Relaxed structures: Im-3m Na(110) on P6/mmm TiB2(10-11)

4 cells of Na(110) on 4 of TiB2(10-11), with [1-10] along [1-210]; the film is strained by +2.3% and −0.8% in the plane and +0.0% along its normal. The learned potential PET-MAD placed the film on the substrate, for up to three pairs of terminations. DFT then relaxed up to 6 Å on each side of the interface, with the rest of the substrate held and the rest of the film rigid, and the same atoms of each slab alone.

The interface (B48Na16Ti24), relaxed in r2SCAN+rVV10:
88
Lattice="-6.0529 0 0 0 -8.302 0 0 0 35.84" pbc="T T F"
B -6.051 -6.536 7.005
B -3.024 -6.536 7.005
B -4.538 -2.385 7.005
B -1.511 -2.385 7.005
Ti -4.539 -8.226 7.308
Ti -1.512 -8.226 7.308
Ti -6.052 -4.075 7.308
Ti -3.026 -4.075 7.308
B -4.538 -5.909 7.467
B -1.512 -5.909 7.467
B -6.051 -1.758 7.467
B -3.025 -1.758 7.467
B -4.539 -4.822 8.946
B -1.513 -4.822 8.946
B -6.052 -0.671 8.946
B -3.026 -0.671 8.946
Ti -3.026 -6.615 9.311
Ti 0 -6.615 9.311
Ti -4.539 -2.464 9.311
Ti -1.513 -2.464 9.311
B -3.027 -4.262 9.616
B 0 -4.262 9.616
B -4.54 -0.111 9.616
B -1.514 -0.111 9.616
B -4.539 -7.32 10.99
B -1.513 -7.32 10.99
B -3.026 -3.169 10.99
B 0 -3.169 10.99
Ti -4.54 -4.965 11.313
Ti -1.513 -4.965 11.313
Ti -3.026 -0.814 11.313
Ti 0 -0.814 11.313
B -3.026 -6.764 11.652
B 0 -6.764 11.652
B -4.54 -2.613 11.652
B -1.513 -2.613 11.652
B -3.026 -5.661 13.007
B 0 -5.661 13.007
B -4.54 -1.51 13.007
B -1.513 -1.51 13.007
Ti -4.54 -7.465 13.347
Ti -1.512 -7.464 13.347
Ti -3.026 -3.314 13.347
Ti 0 -3.313 13.347
B -4.54 -5.105 13.674
B -1.513 -5.105 13.674
B -3.026 -0.954 13.674
B 0 -0.954 13.674
B -3.026 -8.166 15.049
B -4.54 -4.015 15.049
B 0.001 -8.168 15.052
B -1.513 -4.016 15.05
Ti -6.052 -5.813 15.369
Ti -3.026 -5.814 15.367
Ti -4.54 -1.663 15.368
Ti -1.513 -1.662 15.369
B -4.541 -7.602 15.73
B -1.51 -7.603 15.73
B -0.001 -3.452 15.73
B -3.026 -3.45 15.729
B -4.539 -6.519 17.168
B -1.51 -6.521 17.165
B -3.027 -2.367 17.173
B -0.001 -2.372 17.17
Ti -4.533 -4.183 17.337
Ti -1.521 -4.188 17.346
Ti -3.028 -0.028 17.332
Ti -6.049 -0.039 17.357
B -6.051 -5.91 17.699
B -3.024 -5.917 17.692
B -4.541 -1.765 17.697
B -1.514 -1.762 17.701
Na -0.03 -2.712 19.841
Na -1.483 -6.584 19.854
Na -4.497 -6.208 19.892
Na -3.062 -1.773 19.93
Na -3.143 -3.526 22.949
Na -0.113 -1.179 22.969
Na -3.148 -7.596 23.065
Na -0.128 -5.387 23.076
Na -0.155 -7.538 26.057
Na -3.182 -5.462 26.057
Na -0.155 -3.387 26.057
Na -3.182 -1.311 26.057
Na -3.181 -7.534 29.013
Na -0.155 -5.458 29.013
Na -3.181 -3.383 29.013
Na -0.155 -1.307 29.013

The strained slab of Im-3m Na(110) alone (Na16), relaxed in r2SCAN+rVV10:
16
Lattice="-6.0529 0 0 0 -8.302 0 0 0 22.4" pbc="T T F"
Na -0.142 -7.548 6.794
Na -3.165 -5.474 6.79
Na -0.14 -3.401 6.799
Na -3.164 -1.327 6.796
Na -3.164 -7.554 9.698
Na -0.144 -5.479 9.703
Na -3.175 -3.401 9.703
Na -0.145 -1.322 9.703
Na -0.154 -7.552 12.654
Na -3.18 -5.476 12.654
Na -0.154 -3.401 12.654
Na -3.18 -1.325 12.654
Na -3.18 -7.548 15.61
Na -0.154 -5.472 15.61
Na -3.18 -3.397 15.61
Na -0.154 -1.321 15.61
